Relaxed structures: Fm-3m KF(100) on Cmc21 Gd3GaO6(110)

6 cells of KF(100) on 2 of Gd3GaO6(110), with [011] along [1-10]; the film is strained by −2.6% and −4.3% in the plane and +1.4% along its normal. The learned potential PET-MAD placed the film on the substrate, for up to three pairs of terminations. DFT then relaxed up to 6 Å on each side of the interface, with the rest of the substrate held and the rest of the film rigid, and the same atoms of each slab alone.

The interface (42 F, 12 Ga, 36 Gd, 42 K and 72 O atoms), relaxed in r2SCAN+rVV10:
204
Lattice="0 7.1407 0 -10.8969 0 0 0 0 51.84" pbc="T T F"
O -9.717 6.855 6.719
O -4.268 6.855 6.719
O -9.593 2.862 6.97
O -4.144 2.862 6.97
Gd -10.438 4.82 6.996
Gd -4.989 4.82 6.996
Ga -10.406 1.279 7.45
Ga -4.958 1.279 7.45
O -6.751 1.398 7.769
O -1.303 1.398 7.769
O -6.684 4.799 8.24
O -1.236 4.799 8.24
Gd -7.948 6.745 8.345
Gd -2.499 6.745 8.345
O -9.342 4.996 8.804
O -3.894 4.996 8.804
Gd -8.13 3.044 8.875
Gd -2.681 3.044 8.875
O -9.433 1.11 9.12
O -3.984 1.11 9.12
O -6.743 6.877 10.226
O -1.294 6.877 10.226
Gd -10.889 4.856 10.407
Gd -5.44 4.856 10.407
O -6.676 2.964 10.61
O -1.228 2.964 10.61
O -9.405 3.222 10.896
O -3.957 3.222 10.896
Gd -10.637 1.367 11.008
Gd -5.189 1.367 11.008
O -9.585 6.468 11.618
O -4.137 6.468 11.618
Ga -7.759 6.652 11.755
Ga -2.311 6.652 11.755
O -6.8 5.167 12.366
O -1.352 5.167 12.366
Gd -7.929 3.183 12.487
Gd -2.481 3.183 12.487
O -7.005 0.855 12.827
O -1.556 0.855 12.827
O -9.729 1.53 13.365
O -4.281 1.53 13.365
Gd -10.653 6.341 13.705
Gd -5.205 6.341 13.705
O -9.524 4.358 13.826
O -4.076 4.358 13.826
Ga -10.483 2.873 14.437
Ga -5.035 2.873 14.437
O -6.854 3.081 14.604
O -1.406 3.081 14.604
Gd -7.929 1.04 15.173
Gd -2.481 1.04 15.173
O -6.688 6.309 15.356
O -1.239 6.309 15.356
O -9.412 6.579 15.572
O -3.963 6.579 15.572
Gd -8.181 4.657 15.861
Gd -2.732 4.657 15.861
O -9.524 2.607 16.021
O -4.076 2.607 16.021
O -6.8 1.363 17.134
O -1.352 1.363 17.134
Gd -5.457 6.453 17.294
Gd -0.008 6.453 17.294
O -6.688 4.531 17.583
O -1.239 4.531 17.583
O -9.412 4.802 17.799
O -3.963 4.802 17.799
Gd -10.653 2.929 17.982
Gd -5.205 2.929 17.982
O -9.578 0.888 18.551
O -4.13 0.888 18.551
Ga -7.759 1.097 18.718
Ga -2.311 1.097 18.718
O -6.8 6.752 19.328
O -1.352 6.752 19.328
Gd -7.929 4.769 19.45
Gd -2.481 4.769 19.45
O -7.005 2.44 19.79
O -1.556 2.44 19.79
O -9.729 3.115 20.328
O -4.281 3.115 20.328
Gd -10.653 0.786 20.668
Gd -5.205 0.786 20.668
O -9.524 5.944 20.789
O -4.076 5.944 20.789
Ga -10.488 4.462 21.375
Ga -5.04 4.466 21.373
O -6.855 4.665 21.565
O -1.401 4.659 21.575
Gd -7.922 2.612 22.149
Gd -2.486 2.607 22.13
O -1.238 0.744 22.308
O -6.691 0.753 22.302
O -9.42 1.005 22.588
O -3.97 1.004 22.563
Gd -8.176 6.246 22.812
Gd -2.745 6.239 22.845
O -4.071 4.2 22.935
O -9.524 4.215 22.951
O -6.79 2.89 24.095
O -1.339 2.87 24.078
Gd -5.423 0.925 24.324
Gd -0.024 0.919 24.306
O -6.639 6.132 24.431
O -1.211 6.154 24.485
Gd -10.744 4.406 24.843
Gd -5.221 4.409 24.868
O -3.95 6.324 24.894
O -9.445 6.33 24.972
O -4.074 2.544 25.501
O -9.531 2.613 25.631
Ga -2.278 2.698 25.742
Ga -7.705 2.724 25.766
O -6.891 1.15 26.288
O -1.428 1.175 26.33
Gd -7.778 6.301 26.296
Gd -2.36 6.324 26.422
O -6.946 4.244 26.529
O -1.579 4.219 26.544
F -4.079 6.268 28.039
K -10.168 1.282 28.057
F -1.063 6.366 28.525
F -8.212 6.391 28.56
K -6.279 1.148 28.834
K -10.075 4.51 28.88
K -6.303 4.491 29.019
K -2.673 1.137 29.1
F -8.229 2.767 29.125
K -2.601 4.382 29.132
F -0.791 2.697 29.422
F -4.504 2.808 29.354
F -6.318 0.969 31.631
F -9.982 4.629 31.635
K -8.194 6.404 31.612
F -2.741 0.982 31.743
K -8.205 2.768 31.672
F -6.361 4.623 31.701
K -0.868 6.408 31.653
F -2.704 4.619 31.76
K -4.532 6.357 31.841
F -9.973 0.974 31.908
K -4.55 2.801 31.852
K -0.849 2.781 31.873
K -9.984 1.016 34.439
K -6.352 1.016 34.439
K -2.72 1.016 34.439
F -8.168 2.801 34.439
F -4.536 2.801 34.439
F -0.903 2.801 34.439
K -9.984 4.586 34.439
K -6.352 4.586 34.439
K -2.72 4.586 34.439
F -8.168 6.371 34.439
F -4.536 6.371 34.439
F -0.903 6.371 34.439
F -9.984 1.016 37.114
F -6.352 1.016 37.114
F -2.72 1.016 37.114
K -8.168 2.801 37.114
K -4.536 2.801 37.114
K -0.903 2.801 37.114
F -9.984 4.586 37.114
F -6.352 4.586 37.114
F -2.72 4.586 37.114
K -8.168 6.371 37.114
K -4.536 6.371 37.114
K -0.903 6.371 37.114
K -9.984 1.016 39.789
K -6.352 1.016 39.789
K -2.72 1.016 39.789
F -8.168 2.801 39.789
F -4.536 2.801 39.789
F -0.903 2.801 39.789
K -9.984 4.586 39.789
K -6.352 4.586 39.789
K -2.72 4.586 39.789
F -8.168 6.371 39.789
F -4.536 6.371 39.789
F -0.903 6.371 39.789
F -9.976 1.023 42.474
F -6.344 1.023 42.474
F -2.712 1.023 42.474
K -8.159 2.808 42.467
K -4.527 2.808 42.467
K -0.895 2.808 42.467
F -9.976 4.594 42.474
F -6.344 4.594 42.474
F -2.712 4.594 42.474
K -8.159 6.378 42.467
K -4.527 6.378 42.467
K -0.895 6.378 42.467
K -9.984 1.015 45.149
K -6.351 1.015 45.149
K -2.719 1.015 45.149
F -8.168 2.8 45.126
F -4.535 2.8 45.126
F -0.903 2.8 45.126
K -9.984 4.586 45.149
K -6.351 4.586 45.149
K -2.719 4.586 45.149
F -8.168 6.371 45.126
F -4.535 6.371 45.126
F -0.903 6.371 45.126

The strained slab of Fm-3m KF(100) alone (42 F and 42 K atoms), relaxed in r2SCAN+rVV10:
84
Lattice="0 7.1407 0 -10.8969 0 0 0 0 30.24" pbc="T T F"
K -9.976 0.998 7.084
K -6.344 0.999 7.09
K -2.705 0.996 7.089
F -8.161 2.783 7.106
F -4.528 2.782 7.11
F -0.894 2.784 7.105
K -9.973 4.566 7.086
K -6.341 4.566 7.077
K -2.706 4.566 7.079
F -8.158 6.353 7.112
F -4.527 6.353 7.106
F -0.891 6.351 7.108
F -9.979 0.997 9.77
F -6.345 1 9.771
F -2.713 0.998 9.767
K -8.164 2.782 9.778
K -4.529 2.785 9.781
K -0.897 2.783 9.778
F -9.979 4.567 9.774
F -6.348 4.569 9.767
F -2.713 4.569 9.77
K -8.163 6.353 9.778
K -4.528 6.352 9.773
K -0.896 6.353 9.784
K -9.979 0.995 12.453
K -6.346 0.995 12.453
K -2.714 0.995 12.453
F -8.162 2.78 12.453
F -4.53 2.78 12.453
F -0.898 2.78 12.453
K -9.979 4.566 12.453
K -6.346 4.566 12.453
K -2.714 4.566 12.453
F -8.162 6.351 12.453
F -4.53 6.351 12.453
F -0.898 6.351 12.453
F -9.979 0.995 15.128
F -6.346 0.995 15.128
F -2.714 0.995 15.128
K -8.162 2.78 15.128
K -4.53 2.78 15.128
K -0.898 2.78 15.128
F -9.979 4.566 15.128
F -6.346 4.566 15.128
F -2.714 4.566 15.128
K -8.162 6.351 15.128
K -4.53 6.351 15.128
K -0.898 6.351 15.128
K -9.979 0.995 17.803
K -6.346 0.995 17.803
K -2.714 0.995 17.803
F -8.162 2.78 17.803
F -4.53 2.78 17.803
F -0.898 2.78 17.803
K -9.979 4.566 17.803
K -6.346 4.566 17.803
K -2.714 4.566 17.803
F -8.162 6.351 17.803
F -4.53 6.351 17.803
F -0.898 6.351 17.803
F -9.971 1.003 20.488
F -6.339 1.003 20.488
F -2.706 1.003 20.488
K -8.154 2.788 20.482
K -4.522 2.788 20.482
K -0.889 2.788 20.482
F -9.971 4.573 20.488
F -6.339 4.573 20.488
F -2.706 4.573 20.488
K -8.154 6.358 20.482
K -4.522 6.358 20.482
K -0.889 6.358 20.482
F -8.162 2.78 23.14
F -4.53 2.78 23.14
F -0.898 2.78 23.14
F -8.162 6.35 23.14
F -4.53 6.35 23.14
F -0.898 6.35 23.14
K -9.978 0.995 23.163
K -6.346 0.995 23.163
K -2.713 0.995 23.163
K -9.978 4.565 23.163
K -6.346 4.565 23.163
K -2.713 4.565 23.163
